Relaxed structures: I4/mmm Ba4Sb2O(001) on Fm-3m Cs2PbCl6(100)

2 cells of Ba4Sb2O(001) on 1 of Cs2PbCl6(100), with [110] along [011]; the film is strained by −1.2% and −1.2% in the plane and +0.9% along its normal. The learned potential PET-MAD placed the film on the substrate, for up to three pairs of terminations. DFT then relaxed up to 6 Å on each side of the interface, with the rest of the substrate held and the rest of the film rigid, and the same atoms of each slab alone.

The interface (24 Ba, 24 Cl, 8 Cs, 6 O, 4 Pb and 12 Sb atoms), relaxed in r2SCAN+rVV10:
78
Lattice="7.3373 0 0 0 7.3373 0 0 0 64" pbc="T T F"
Cl 3.666 3.662 7.526
Cs 3.661 7.33 7.829
Cl 1.885 1.861 10.106
Cl 5.452 1.857 10.104
Pb 3.671 3.663 10.089
Cl 1.885 5.463 10.104
Cl 5.454 5.464 10.101
Cl 3.673 3.666 12.629
Cs 0.005 3.665 12.697
Cs 3.672 7.333 12.764
Cl 7.335 7.334 12.799
Pb 0 0 15.343
Cl 1.799 1.799 15.343
Cl 5.538 1.799 15.343
Cl 1.799 5.538 15.343
Cl 5.538 5.538 15.343
Cl 0 0 17.887
Cs 3.669 0 17.937
Cs 0 3.669 17.937
Cl 3.669 3.669 17.987
Cl 1.87 1.87 20.531
Cl 5.468 1.87 20.531
Pb 3.669 3.669 20.531
Cl 1.87 5.468 20.531
Cl 5.468 5.468 20.531
Cl 0.006 0.006 23.112
Cs 0.002 3.674 23.108
Cl 3.667 3.671 23.083
Cs 3.667 0.003 23.163
Pb 7.329 0.009 25.658
Cl 1.825 1.826 25.804
Cl 5.508 1.839 25.775
Cl 1.822 5.525 25.802
Cl 5.505 5.519 25.778
Cs 0.001 3.678 27.969
Cl 7.251 0.009 28.574
Ba 0.391 0.021 31.395
Ba 4.053 3.692 31.95
Sb 0.385 3.69 32.345
Sb 4.056 0.022 32.434
O 4.056 3.691 34.634
Ba 2.196 1.839 34.889
Ba 5.914 1.838 34.89
Ba 2.197 5.544 34.89
Ba 5.916 5.543 34.889
O 0.387 0.023 35.306
Sb 4.058 0.022 37.439
Sb 0.389 3.691 37.439
Ba 0.386 0.023 38.05
Ba 4.055 3.692 38.05
Ba 4.054 0.024 40.952
Ba 0.386 3.693 40.952
Sb 0.384 0.023 41.564
Sb 4.053 3.691 41.564
O 4.056 0.025 44.101
Ba 2.221 1.857 44.099
Ba 5.892 1.857 44.098
O 0.388 3.693 44.101
Ba 2.223 5.526 44.098
Ba 5.89 5.526 44.099
Sb 0.389 0.022 46.636
Sb 4.058 3.691 46.636
Ba 4.055 0.023 47.247
Ba 0.386 3.692 47.247
Ba 0.386 0.024 50.149
Ba 4.054 3.693 50.149
Sb 4.053 0.023 50.761
Sb 0.384 3.691 50.761
Ba 2.223 1.855 53.424
Ba 5.891 1.857 53.424
Ba 2.223 5.526 53.424
Ba 5.892 5.523 53.424
O 0.391 0.026 53.806
O 4.06 3.694 53.806
Sb 4.057 0.021 55.867
Sb 0.388 3.689 55.867
Ba 0.388 0.024 56.446
Ba 4.056 3.692 56.446

The strained slab of I4/mmm Ba4Sb2O(001) alone (24 Ba, 6 O and 12 Sb atoms), relaxed in r2SCAN+rVV10:
42
Lattice="7.3373 0 0 0 7.3373 0 0 0 38.4" pbc="T T F"
Ba 0.398 0.022 6.886
Ba 4.065 3.692 6.886
Sb 4.066 0.022 7.402
Sb 0.397 3.691 7.402
O 0.397 0.024 9.499
O 4.065 3.692 9.499
Ba 2.232 1.855 9.865
Ba 5.9 1.857 9.864
Ba 2.232 5.525 9.866
Ba 5.901 5.525 9.864
Sb 4.064 0.023 12.539
Sb 0.396 3.691 12.539
Ba 0.393 0.024 13.15
Ba 4.061 3.692 13.15
Ba 4.061 0.025 16.052
Ba 0.392 3.694 16.052
Sb 0.391 0.024 16.664
Sb 4.059 3.692 16.664
O 4.063 0.025 19.201
Ba 2.228 1.858 19.199
Ba 5.898 1.858 19.198
O 0.394 3.694 19.201
Ba 2.229 5.526 19.198
Ba 5.896 5.527 19.199
Sb 0.396 0.023 21.736
Sb 4.064 3.691 21.736
Ba 4.061 0.024 22.347
Ba 0.393 3.692 22.347
Ba 0.392 0.025 25.249
Ba 4.061 3.694 25.249
Sb 4.059 0.024 25.861
Sb 0.391 3.692 25.861
Ba 2.229 1.855 28.524
Ba 5.897 1.858 28.524
Ba 2.229 5.527 28.524
Ba 5.898 5.524 28.524
O 0.397 0.026 28.906
O 4.066 3.695 28.906
Sb 4.063 0.021 30.967
Sb 0.394 3.69 30.967
Ba 0.394 0.024 31.547
Ba 4.063 3.693 31.547
